Relaxed crystal structures

Ag14In6Ga7IrO28 (P-3), relaxed in r2SCANh:
{"group": "P-3", "cell": {"a": 8.219, "c": 12.544}, "sites": [["Ir", "1a", 0, 0, 0], ["In", "6g", 0.4262, 0.2829, -0.0001], ["Ga", "1b", 0, 0, 0.5], ["Ga", "6g", 0.4284, 0.2856, 0.5], ["Ag", "6g", 0.1864, 0.2326, 0.2563], ["Ag", "6g", 0.4762, 0.0947, 0.2574], ["Ag", "2d", "1/3", "2/3", 0.2576], ["O", "6g", 0.1821, 0.2268, 0.0894], ["O", "6g", 0.4775, 0.094, 0.0912], ["O", "2d", "1/3", "2/3", 0.0917], ["O", "6g", 0.1906, 0.2382, 0.4236], ["O", "6g", 0.4762, 0.0953, 0.424], ["O", "2d", "1/3", "2/3", 0.4239]]}

Ag14In6Ga7IrO28 (P-3), relaxed in HSEsol:
{"group": "P-3", "cell": {"a": 8.185, "c": 12.409}, "sites": [["Ir", "1a", 0, 0, 0], ["In", "6g", 0.4263, 0.283, 0], ["Ga", "1b", 0, 0, 0.5], ["Ga", "6g", 0.4283, 0.2855, 0.5], ["Ag", "6g", 0.1864, 0.2326, 0.2561], ["Ag", "6g", 0.4763, 0.0948, 0.2574], ["Ag", "2d", "1/3", "2/3", 0.2575], ["O", "6g", 0.1816, 0.2264, 0.0893], ["O", "6g", 0.4776, 0.0939, 0.0915], ["O", "2d", "1/3", "2/3", 0.0918], ["O", "6g", 0.1905, 0.2381, 0.4232], ["O", "6g", 0.4761, 0.0953, 0.4238], ["O", "2d", "1/3", "2/3", 0.4236]]}

Ag14BiIn7Ga6O28 (P-3), relaxed in r2SCANh:
{"group": "P-3", "cell": {"a": 8.385, "c": 12.546}, "sites": [["In", "1a", 0, 0, 0], ["In", "6g", 0.4289, 0.2858, -0.0006], ["Bi", "1b", 0, 0, 0.5], ["Ga", "6g", 0.4391, 0.295, 0.4986], ["Ag", "6g", 0.2016, 0.2524, 0.2546], ["Ag", "6g", 0.4761, 0.0963, 0.2555], ["Ag", "2d", "1/3", "2/3", 0.2582], ["O", "6g", 0.1907, 0.2378, 0.0892], ["O", "6g", 0.4765, 0.0957, 0.0893], ["O", "2d", "1/3", "2/3", 0.0909], ["O", "6g", 0.217, 0.2729, 0.4202], ["O", "6g", 0.4758, 0.0969, 0.4217], ["O", "2d", "1/3", "2/3", 0.4265]]}

Ag14AuIn7Ga6O28 (P-1), relaxed in r2SCANh:
{"group": "P-1", "cell": {"a": 8.243, "b": 8.323, "c": 12.527, "alpha": 89.76, "beta": 89.91, "gamma": 118.68}, "sites": [["In", "1a", 0, 0, 0], ["In", "2i", 0.429, 0.2855, -0.0033], ["In", "2i", 0.715, 0.1428, 0.0002], ["In", "2i", 0.8574, 0.5712, 0.0022], ["Au", "1b", 0, 0, 0.5], ["Ga", "2i", 0.4343, 0.2966, 0.4915], ["Ga", "2i", 0.7086, 0.1411, 0.5], ["Ga", "2i", 0.8498, 0.5614, 0.5065], ["Ag", "2i", 0.2037, 0.2557, 0.2499], ["Ag", "2i", 0.7631, 0.9502, 0.2604], ["Ag", "2i", 0.0466, 0.811, 0.2595], ["Ag", "2i", 0.4766, 0.0943, 0.2548], ["Ag", "2i", 0.9055, 0.3818, 0.2574], ["Ag", "2i", 0.6219, 0.5241, 0.2567], ["Ag", "2i", 0.3368, 0.6722, 0.2577], ["O", "2i", 0.1887, 0.2351, 0.0861], ["O", "2i", 0.7609, 0.9513, 0.0928], ["O", "2i", 0.0465, 0.808, 0.0921], ["O", "2i", 0.4736, 0.0934, 0.0888], ["O", "2i", 0.9038, 0.3777, 0.0906], ["O", "2i", 0.6154, 0.5187, 0.0906], ["O", "2i", 0.329, 0.6632, 0.0909], ["O", "2i", 0.2393, 0.3021, 0.4091], ["O", "2i", 0.7557, 0.9439, 0.4304], ["O", "2i", 0.0446, 0.8056, 0.4289], ["O", "2i", 0.479, 0.0958, 0.4213], ["O", "2i", 0.9065, 0.3832, 0.4243], ["O", "2i", 0.6275, 0.5269, 0.4226], ["O", "2i", 0.3408, 0.6812, 0.4252]]}

Ag14In7Ga6IrO28 (P-3), relaxed in r2SCANh:
{"group": "P-3", "cell": {"a": 8.294, "c": 12.516}, "sites": [["In", "1a", 0, 0, 0], ["In", "6g", 0.4282, 0.2854, -0.0002], ["Ir", "1b", 0, 0, 0.5], ["Ga", "6g", 0.4321, 0.2886, 0.4993], ["Ag", "6g", 0.1899, 0.2379, 0.2585], ["Ag", "6g", 0.477, 0.0952, 0.2566], ["Ag", "2d", "1/3", "2/3", 0.2574], ["O", "6g", 0.1903, 0.2377, 0.0915], ["O", "6g", 0.4763, 0.0954, 0.0905], ["O", "2d", "1/3", "2/3", 0.091], ["O", "6g", 0.1951, 0.2449, 0.4262], ["O", "6g", 0.4781, 0.0955, 0.4231], ["O", "2d", "1/3", "2/3", 0.4245]]}

Ag14In7Ga6SbO28 (P-3), relaxed in r2SCANh:
{"group": "P-3", "cell": {"a": 8.362, "c": 12.557}, "sites": [["In", "1a", 0, 0, 0], ["In", "6g", 0.4288, 0.2858, -0.0003], ["Sb", "1b", 0, 0, 0.5], ["Ga", "6g", 0.4377, 0.2936, 0.4989], ["Ag", "6g", 0.1997, 0.2501, 0.2551], ["Ag", "6g", 0.4762, 0.096, 0.2559], ["Ag", "2d", "1/3", "2/3", 0.2576], ["O", "6g", 0.1906, 0.238, 0.0895], ["O", "6g", 0.4764, 0.0955, 0.0898], ["O", "2d", "1/3", "2/3", 0.0907], ["O", "6g", 0.2093, 0.263, 0.4218], ["O", "6g", 0.4761, 0.0966, 0.4225], ["O", "2d", "1/3", "2/3", 0.4257]]}

Ag13CuIn7Ga7O28 (P3), relaxed in r2SCANh:
{"group": "P3", "cell": {"a": 8.259, "c": 12.471}, "sites": [["In", "1a", 0, 0, 0], ["In", "3d", 0.4282, 0.2852, 0.0002], ["In", "3d", 0.5696, 0.7139, 0.007], ["Ga", "1a", 0, 0, 0.5025], ["Ga", "3d", 0.4281, 0.286, 0.5014], ["Ga", "3d", 0.5707, 0.7139, 0.4982], ["Cu", "1b", "1/3", "2/3", 0.2602], ["Ag", "1c", "2/3", "1/3", 0.7433], ["Ag", "3d", 0.1915, 0.2398, 0.2591], ["Ag", "3d", 0.8078, 0.7612, 0.7442], ["Ag", "3d", 0.4769, 0.0934, 0.2589], ["Ag", "3d", 0.5206, 0.9004, 0.7443], ["O", "1b", "1/3", "2/3", 0.1083], ["O", "1b", "1/3", "2/3", 0.4122], ["O", "1c", "2/3", "1/3", 0.909], ["O", "1c", "2/3", "1/3", 0.5771], ["O", "3d", 0.1908, 0.2363, 0.0928], ["O", "3d", 0.8061, 0.7612, 0.9106], ["O", "3d", 0.4782, 0.0972, 0.0927], ["O", "3d", 0.5208, 0.9007, 0.9127], ["O", "3d", 0.1899, 0.2378, 0.426], ["O", "3d", 0.8102, 0.7612, 0.5774], ["O", "3d", 0.4765, 0.0959, 0.4259], ["O", "3d", 0.5198, 0.8997, 0.5752]]}

TlAg14In7Ga6O28 (P-3), relaxed in r2SCANh:
{"group": "P-3", "cell": {"a": 8.347, "c": 12.546}, "sites": [["In", "1a", 0, 0, 0], ["In", "6g", 0.4288, 0.2858, -0.0004], ["Tl", "1b", 0, 0, 0.5], ["Ga", "6g", 0.4359, 0.2921, 0.499], ["Ag", "6g", 0.1973, 0.2472, 0.2553], ["Ag", "6g", 0.4766, 0.0959, 0.256], ["Ag", "2d", "1/3", "2/3", 0.258], ["O", "6g", 0.1906, 0.2379, 0.0897], ["O", "6g", 0.4764, 0.0956, 0.0898], ["O", "2d", "1/3", "2/3", 0.091], ["O", "6g", 0.211, 0.2652, 0.4214], ["O", "6g", 0.4764, 0.0964, 0.4223], ["O", "2d", "1/3", "2/3", 0.4257]]}

Ag14CuIn6Ga7O28 (P-3), relaxed in r2SCANh:
{"group": "P-3", "cell": {"a": 8.196, "c": 12.514}, "sites": [["Ag", "2d", "1/3", "2/3", 0.257], ["Ag", "6g", 0.0462, 0.2331, 0.2549], ["Ag", "6g", 0.0944, 0.4772, 0.7428], ["Cu", "1a", 0, 0, 0], ["In", "6g", 0.1432, 0.7198, 1], ["Ga", "1b", 0, 0, 0.5], ["Ga", "6g", 0.1428, 0.7146, 0.4999], ["O", "2d", "1/3", "2/3", 0.091], ["O", "2d", "1/3", "2/3", 0.4235], ["O", "6g", 0.0432, 0.2204, 0.0885], ["O", "6g", 0.0475, 0.238, 0.4229], ["O", "6g", 0.0932, 0.479, 0.9086], ["O", "6g", 0.0953, 0.476, 0.5761]]}

Ag13In7Ga7IO28 (P3), relaxed in r2SCANh:
{"group": "P3", "cell": {"a": 8.276, "c": 12.611}, "sites": [["In", "1a", 0, 0, 0], ["In", "3d", 0.4292, 0.2867, -0.0003], ["In", "3d", 0.5745, 0.715, -0.0037], ["Ga", "1a", 0, 0, 0.5004], ["Ga", "3d", 0.4295, 0.2868, 0.5002], ["Ga", "3d", 0.5766, 0.7155, 0.503], ["I", "1b", "1/3", "2/3", 0.2572], ["Ag", "1c", "2/3", "1/3", 0.7429], ["Ag", "3d", 0.1866, 0.2285, 0.2574], ["Ag", "3d", 0.811, 0.7618, 0.7428], ["Ag", "3d", 0.4775, 0.1054, 0.2572], ["Ag", "3d", 0.5231, 0.9045, 0.742], ["O", "1b", "1/3", "2/3", 0.0869], ["O", "1b", "1/3", "2/3", 0.4254], ["O", "1c", "2/3", "1/3", 0.9081], ["O", "1c", "2/3", "1/3", 0.577], ["O", "3d", 0.1905, 0.2389, 0.0893], ["O", "3d", 0.8121, 0.762, 0.9075], ["O", "3d", 0.4749, 0.0947, 0.0893], ["O", "3d", 0.5232, 0.9043, 0.9077], ["O", "3d", 0.19, 0.2372, 0.4263], ["O", "3d", 0.8102, 0.7619, 0.5773], ["O", "3d", 0.4754, 0.0964, 0.426], ["O", "3d", 0.5219, 0.903, 0.5755]]}

TlAg14In6Ga7O28 (P-3), relaxed in r2SCANh:
{"group": "P-3", "cell": {"a": 8.282, "c": 12.563}, "sites": [["Tl", "1a", 0, 0, 0], ["In", "6g", 0.4301, 0.2875, 0], ["Ga", "1b", 0, 0, 0.5], ["Ga", "6g", 0.4289, 0.2859, 0.4999], ["Ag", "6g", 0.1923, 0.2405, 0.2588], ["Ag", "6g", 0.4759, 0.0955, 0.2574], ["Ag", "2d", "1/3", "2/3", 0.2574], ["O", "6g", 0.1978, 0.2477, 0.0935], ["O", "6g", 0.4749, 0.0961, 0.0913], ["O", "2d", "1/3", "2/3", 0.0912], ["O", "6g", 0.1905, 0.2382, 0.4249], ["O", "6g", 0.4764, 0.0953, 0.4243], ["O", "2d", "1/3", "2/3", 0.4244]]}

Ag14In6Ga7RhO28 (P-3), relaxed in r2SCANh:
{"group": "P-3", "cell": {"a": 8.214, "c": 12.533}, "sites": [["Rh", "1a", 0, 0, 0], ["In", "6g", 0.4255, 0.2822, 0], ["Ga", "1b", 0, 0, 0.5], ["Ga", "6g", 0.4283, 0.2855, 0.5001], ["Ag", "6g", 0.1862, 0.2325, 0.2558], ["Ag", "6g", 0.4767, 0.0947, 0.2574], ["Ag", "2d", "1/3", "2/3", 0.2574], ["O", "6g", 0.1808, 0.2252, 0.0891], ["O", "6g", 0.478, 0.0937, 0.0913], ["O", "2d", "1/3", "2/3", 0.0915], ["O", "6g", 0.1905, 0.2381, 0.4234], ["O", "6g", 0.4761, 0.0953, 0.424], ["O", "2d", "1/3", "2/3", 0.4238]]}

Ag13In7Ga7IO28 (P3), relaxed in HSEsol:
{"group": "P3", "cell": {"a": 8.235, "c": 12.482}, "sites": [["In", "1a", 0, 0, 0], ["In", "3d", 0.4292, 0.2867, -0.0005], ["In", "3d", 0.5744, 0.715, -0.0041], ["Ga", "1a", 0, 0, 0.5001], ["Ga", "3d", 0.4295, 0.2867, 0.4999], ["Ga", "3d", 0.5765, 0.7154, 0.5029], ["I", "1b", "1/3", "2/3", 0.2569], ["Ag", "1c", "2/3", "1/3", 0.7426], ["Ag", "3d", 0.1869, 0.2311, 0.2572], ["Ag", "3d", 0.8111, 0.7618, 0.7425], ["Ag", "3d", 0.4771, 0.1026, 0.257], ["Ag", "3d", 0.5234, 0.9047, 0.7417], ["O", "1b", "1/3", "2/3", 0.0867], ["O", "1b", "1/3", "2/3", 0.425], ["O", "1c", "2/3", "1/3", 0.9077], ["O", "1c", "2/3", "1/3", 0.577], ["O", "3d", 0.1905, 0.239, 0.0894], ["O", "3d", 0.8123, 0.7621, 0.9071], ["O", "3d", 0.4748, 0.0946, 0.0893], ["O", "3d", 0.5233, 0.9044, 0.9071], ["O", "3d", 0.1899, 0.2373, 0.4257], ["O", "3d", 0.8103, 0.7618, 0.5773], ["O", "3d", 0.4756, 0.0962, 0.4254], ["O", "3d", 0.5221, 0.9031, 0.5757]]}

TlAg13In7Ga7O28 (P3), relaxed in HSEsol:
{"group": "P3", "cell": {"a": 8.227, "c": 12.524}, "sites": [["In", "1a", 0, 0, 0], ["In", "3d", 0.429, 0.2859, -0.0007], ["In", "3d", 0.5736, 0.7149, -0.0113], ["Ga", "1a", 0, 0, 0.4959], ["Ga", "3d", 0.4293, 0.2843, 0.4976], ["Ga", "3d", 0.5719, 0.7149, 0.5025], ["Tl", "1b", "1/3", "2/3", 0.252], ["Ag", "1c", "2/3", "1/3", 0.741], ["Ag", "3d", 0.1893, 0.2365, 0.2547], ["Ag", "3d", 0.8114, 0.7633, 0.7397], ["Ag", "3d", 0.475, 0.0967, 0.2549], ["Ag", "3d", 0.5313, 0.9146, 0.7393], ["O", "1b", "1/3", "2/3", 0.068], ["O", "1b", "1/3", "2/3", 0.4408], ["O", "1c", "2/3", "1/3", 0.9079], ["O", "1c", "2/3", "1/3", 0.5733], ["O", "3d", 0.1902, 0.2412, 0.0891], ["O", "3d", 0.8144, 0.7634, 0.9055], ["O", "3d", 0.4733, 0.0918, 0.0892], ["O", "3d", 0.5296, 0.9125, 0.902], ["O", "3d", 0.1914, 0.238, 0.4207], ["O", "3d", 0.808, 0.7633, 0.5733], ["O", "3d", 0.4758, 0.0943, 0.4208], ["O", "3d", 0.5321, 0.9151, 0.5763]]}
